Relaxed surfaces of HgAg3Pd4 (Pmmm)

Miller indices refer to the conventional cell with roughly a = 8.4 Å, b = 4.2 Å, c = 3.7 Å. A slab's termination, or an adsorbate's site, needn't be the most stable one. Unless it was free, the lattice is the bulk crystal's, which may come from another functional.

A (100) slab (6 Ag, 2 Hg and 8 Pd atoms), relaxed in r2SCAN with the first 8 atoms held:
16
Lattice="3.6774 0 0 0 4.2311 0 0 0 29.1486" pbc="T T F"
Pd 1.839 0 11.397
Ag 0 2.116 11.361
Hg 0 0 13.515
Pd 1.839 2.116 13.515
Pd 1.839 0 15.633
Ag 0 2.116 15.669
Ag 0 0 17.732
Pd 1.839 2.116 17.732
Ag 0 2.116 7.2
Pd 1.839 0 7.289
Ag 0 0 9.309
Pd 1.839 2.116 9.285
Ag 0 2.116 19.78
Pd 1.839 0 19.851
Pd 1.839 2.116 21.85
Hg 0 0 22.037

A (211) slab (15 Ag, 5 Hg and 20 Pd atoms), relaxed in r2SCAN:
40
Lattice="5.6058 0 0 -0.7812 10.0964 0 0 0 23.724" pbc="T T F"
Hg 2.505 1.6 7.12
Ag 0.881 4.141 7.236
Ag 4.952 6.625 7.225
Ag 3.365 9.109 7.173
Pd 5.301 1.596 7.299
Pd 3.694 4.115 7.306
Pd 2.163 6.623 7.294
Pd 0.579 9.16 7.287
Pd 2.881 0.032 9.517
Pd 1.258 2.565 9.536
Ag 0.876 7.557 9.538
Pd 3.684 7.599 9.535
Hg 0.069 0.025 9.553
Ag 4.048 2.592 9.582
Pd -0.346 5.08 9.551
Ag 2.448 5.081 9.577
Pd 4.413 1.001 11.848
Ag 1.609 1.032 11.873
Ag 0 3.522 11.862
Pd 2.803 3.522 11.862
Pd 1.193 6.044 11.876
Ag 3.997 6.012 11.851
Pd -0.391 8.57 11.862
Hg 2.412 8.57 11.862
Ag 3.157 1.963 14.146
Ag 1.558 4.452 14.142
Pd 0.346 1.964 14.173
Pd 4.348 4.479 14.188
Hg -0.069 7.019 14.171
Pd 2.724 7.013 14.207
Pd 1.141 9.541 14.189
Ag 3.949 9.584 14.186
Pd 3.442 0.421 16.43
Pd 1.912 2.93 16.418
Pd 0.305 5.448 16.425
Pd 4.246 7.981 16.437
Ag 0.654 0.42 16.499
Ag 4.725 2.904 16.488
Hg 3.101 5.444 16.604
Ag 1.46 8.032 16.551

A (010) slab (9 Ag, 3 Hg and 12 Pd atoms), relaxed in r2SCAN with the first 8 atoms held:
24
Lattice="3.6774 0 0 0 8.4334 0 0 0 24.9777" pbc="T T F"
Pd 1.839 0 11.431
Ag 0 2.154 11.431
Pd 1.839 4.217 11.431
Ag 0 6.279 11.431
Hg 0 0 13.547
Pd 1.839 2.118 13.547
Ag 0 4.217 13.547
Pd 1.839 6.315 13.547
Ag 0 2.142 7.175
Ag 0 6.292 7.175
Pd 1.839 0 7.286
Pd 1.839 4.217 7.302
Hg 0 0 9.326
Pd 1.839 2.119 9.3
Ag 0 4.217 9.333
Pd 1.839 6.315 9.3
Ag 0 2.15 15.645
Ag 0 6.283 15.645
Pd 1.839 0 15.677
Pd 1.839 4.217 15.67
Pd 1.839 2.076 17.682
Pd 1.839 6.358 17.682
Ag 0 4.217 17.76
Hg 0 0 17.895

A (111) slab (24 Ag, 8 Hg and 32 Pd atoms), relaxed in r2SCAN:
64
Lattice="5.6058 0 0 -0.7812 17.7568 0 0 0 24.9458" pbc="T T F"
Ag 1.88 14.56 7.304
Pd 4.729 14.544 7.372
Ag 0.958 3.322 7.903
Ag 3.364 12.205 7.905
Pd 3.788 3.24 7.989
Pd 0.571 12.195 7.999
Hg 2.52 0.84 8.384
Hg 4.927 9.765 8.404
Pd 5.332 0.907 8.572
Pd 2.115 9.82 8.62
Ag 0.888 7.323 9.084
Pd 0.523 16.229 9.127
Ag 3.326 16.193 9.095
Pd 3.707 7.404 9.214
Ag 2.452 4.949 9.714
Pd 5.248 4.94 9.732
Pd 2.131 13.771 9.902
Ag 4.925 13.771 9.937
Pd 1.294 2.464 10.477
Ag 4.083 2.488 10.535
Pd 3.695 11.335 10.54
Ag 0.883 11.37 10.599
Pd -0.35 8.899 11.122
Pd 2.077 17.754 11.115
Hg 2.444 8.902 11.209
Hg -0.72 17.75 11.162
Pd 1.217 6.443 11.725
Ag 4.012 6.4 11.765
Ag 0.826 15.292 11.824
Pd 3.625 15.337 11.819
Ag -0.019 4.015 12.411
Pd 2.782 4.016 12.402
Pd -0.369 12.873 12.543
Ag 2.431 12.874 12.535
Ag 1.587 1.597 13.122
Pd 4.393 1.552 13.127
Pd 1.195 10.446 13.221
Ag 4.006 10.489 13.181
Hg -0.032 7.988 13.737
Pd 2.763 7.99 13.824
Pd -0.446 16.892 13.831
Hg 2.351 16.896 13.784
Ag 1.529 5.519 14.347
Pd 4.323 5.554 14.406
Ag 3.935 14.401 14.411
Pd 1.119 14.425 14.469
Pd 0.281 3.118 15.043
Ag 3.094 3.118 15.008
Ag -0.039 11.94 15.232
Pd 2.77 11.95 15.214
Pd 4.311 9.485 15.732
Pd 1.89 0.66 15.819
Ag 4.692 0.696 15.851
Ag 1.525 9.567 15.862
Pd 0.297 7.069 16.326
Pd 2.686 15.982 16.374
Hg 3.091 7.124 16.542
Hg -0.108 16.049 16.562
Pd 1.841 4.694 16.947
Ag 4.654 4.684 17.041
Ag 1.454 13.567 17.042
Pd 4.23 13.649 16.957
Ag 0.533 2.329 17.642
Pd 3.289 2.345 17.574
